Relaxed crystal structures

CsAgCl2 (Cmcm), relaxed in HSEsol:
{"group": "Cmcm", "cell": {"a": 4.344, "b": 19.036, "c": 5.588}, "sites": [["Cs", "4c", 0, 0.0839, 0.25], ["Ag", "4c", 0, 0.2995, 0.25], ["Cl", "4c", 0, 0.4309, 0.25], ["Cl", "4c", 0, 0.7245, 0.25]]}

CsAgCl2 (P4/nmm), relaxed in HSEsol:
{"group": "P4/nmm", "origin": 2, "cell": {"a": 4.996, "c": 9.762}, "sites": [["Cl", "2a", 0.75, 0.25, 0], ["Ag", "2c", 0.25, 0.25, 0.0994], ["Cl", "2c", 0.25, 0.25, 0.3544], ["Cs", "2c", 0.25, 0.25, 0.7036]]}

Cs5PtCl3 (P-62m), relaxed in HSEsol:
{"group": "P-62m", "cell": {"a": 9.56, "c": 4.742}, "sites": [["Pt", "1a", 0, 0, 0], ["Cs", "3g", 0.2279, 0, 0.5], ["Cs", "2c", "1/3", "2/3", 0], ["Cl", "3g", 0.5721, 0, 0.5]]}

Cs2Pt (P63/mmc), relaxed in HSEsol:
{"group": "P6_3/mmc", "cell": {"a": 5.678, "c": 7.737}, "sites": [["Cs", "2a", 0, 0, 0], ["Cs", "2d", "1/3", "2/3", 0.75], ["Pt", "2c", "1/3", "2/3", 0.25]]}

CsBa2BiCl2 (P-3m1), relaxed in HSEsol:
{"group": "P-3m1", "cell": {"a": 4.936, "c": 11.461}, "sites": [["Bi", "1a", 0, 0, 0], ["Ba", "2d", "1/3", "2/3", 0.1623], ["Cl", "2d", "2/3", "1/3", 0.3296], ["Cs", "1b", 0, 0, 0.5]]}

CsBa3GeCl3 (Pm-3m), relaxed in HSEsol:
{"group": "Pm-3m", "cell": {"a": 6.569}, "sites": [["Ge", "1a", 0, 0, 0], ["Ba", "3d", 0.5, 0, 0], ["Cl", "3c", 0, 0.5, 0.5], ["Cs", "1b", 0.5, 0.5, 0.5]]}

CsSr3GeCl3 (Pm-3m), relaxed in HSEsol:
{"group": "Pm-3m", "cell": {"a": 6.353}, "sites": [["Ge", "1a", 0, 0, 0], ["Sr", "3d", 0.5, 0, 0], ["Cl", "3c", 0, 0.5, 0.5], ["Cs", "1b", 0.5, 0.5, 0.5]]}

CsBa3SnCl3 (Pm-3m), relaxed in HSEsol:
{"group": "Pm-3m", "cell": {"a": 6.712}, "sites": [["Sn", "1a", 0, 0, 0], ["Ba", "3d", 0.5, 0, 0], ["Cl", "3c", 0, 0.5, 0.5], ["Cs", "1b", 0.5, 0.5, 0.5]]}

Cs2Ba3GeCl4 (Immm), relaxed in HSEsol:
{"group": "Immm", "cell": {"a": 4.757, "b": 6.629, "c": 23.796}, "sites": [["Ge", "2a", 0, 0, 0], ["Ba", "2d", 0, 0.5, 0], ["Ba", "4j", 0.5, 0, 0.09], ["Cl", "4i", 0.5, 0.5, 0.0949], ["Cl", "4i", 0, 0, 0.1949], ["Cs", "4j", 0, 0.5, 0.1987]]}

Cs2Ba3SiCl4 (Immm), relaxed in HSEsol:
{"group": "Immm", "cell": {"a": 4.749, "b": 6.623, "c": 23.809}, "sites": [["Si", "2a", 0, 0, 0], ["Ba", "2d", 0, 0.5, 0], ["Ba", "4j", 0.5, 0, 0.0897], ["Cl", "4i", 0.5, 0.5, 0.0949], ["Cl", "4i", 0, 0, 0.1948], ["Cs", "4j", 0, 0.5, 0.1988]]}

CsBa3GeCl3 (Pmmm), relaxed in HSEsol:
{"group": "Pmmm", "cell": {"a": 4.754, "b": 6.581, "c": 9.394}, "sites": [["Ge", "1a", 0, 0, 0], ["Ba", "1e", 0, 0.5, 0], ["Ba", "2s", 0.5, 0, 0.2287], ["Cl", "2t", 0.5, 0.5, 0.2387], ["Cl", "1c", 0, 0, 0.5], ["Cs", "1g", 0, 0.5, 0.5]]}

Cs2Ba3SnCl4 (Immm), relaxed in HSEsol:
{"group": "Immm", "cell": {"a": 4.883, "b": 6.752, "c": 23.67}, "sites": [["Sn", "2a", 0, 0, 0], ["Ba", "2d", 0, 0.5, 0], ["Ba", "4j", 0.5, 0, 0.0957], ["Cl", "4i", 0.5, 0.5, 0.0958], ["Cl", "4i", 0, 0, 0.1976], ["Cs", "4j", 0, 0.5, 0.197]]}

Cs2Ba3GeCl4 (I4/mmm), relaxed in HSEsol:
{"group": "I4/mmm", "cell": {"a": 4.7, "c": 33.605}, "sites": [["Ge", "2a", 0, 0, 0], ["Ba", "2b", 0.5, 0.5, 0], ["Ba", "4e", 0, 0, 0.0917], ["Cl", "4e", 0.5, 0.5, 0.1015], ["Cl", "4e", 0, 0, 0.1926], ["Cs", "4e", 0.5, 0.5, 0.2014]]}

Cs2Ba3GeCl4 (Cmmm), relaxed in HSEsol:
{"group": "Cmmm", "cell": {"a": 28.37, "b": 5.724, "c": 3.879}, "sites": [["Ge", "2a", 0, 0, 0], ["Ba", "2c", 0, 0.5, 0.5], ["Ba", "4h", 0.091, 0, 0.5], ["Cl", "4g", 0.103, 0.5, 0], ["Cl", "4g", 0.1938, 0, 0], ["Cs", "4h", 0.2016, 0.5, 0.5]]}
